Relaxed surfaces of MnAs (P63/mmc)

Miller indices refer to the conventional cell with roughly a = 3.7 Å, c = 5.8 Å. A slab's termination, or an adsorbate's site, needn't be the most stable one. Unless it was free, the lattice is the bulk crystal's, which may come from another functional.

A (10-10) slab (6 As and 6 Mn atoms, net moment 20.2 μB), relaxed in RPBE with the first 7 atoms held:
12
Lattice="3.7494 0 0 0 5.5841 0 0 0 22.939" pbc="T T F"
As 0 4.188 5.856
Mn 1.875 2.844 6.976
Mn 1.875 5.532 6.976
As 0 1.396 7.96
As 1.875 4.188 9.137
Mn 0 0 10.219
Mn 0 2.792 10.219
As 1.875 1.396 11.235
As 0 4.188 12.452
Mn 1.875 0.056 13.414
Mn 1.875 2.736 13.414
As 0 1.396 14.537
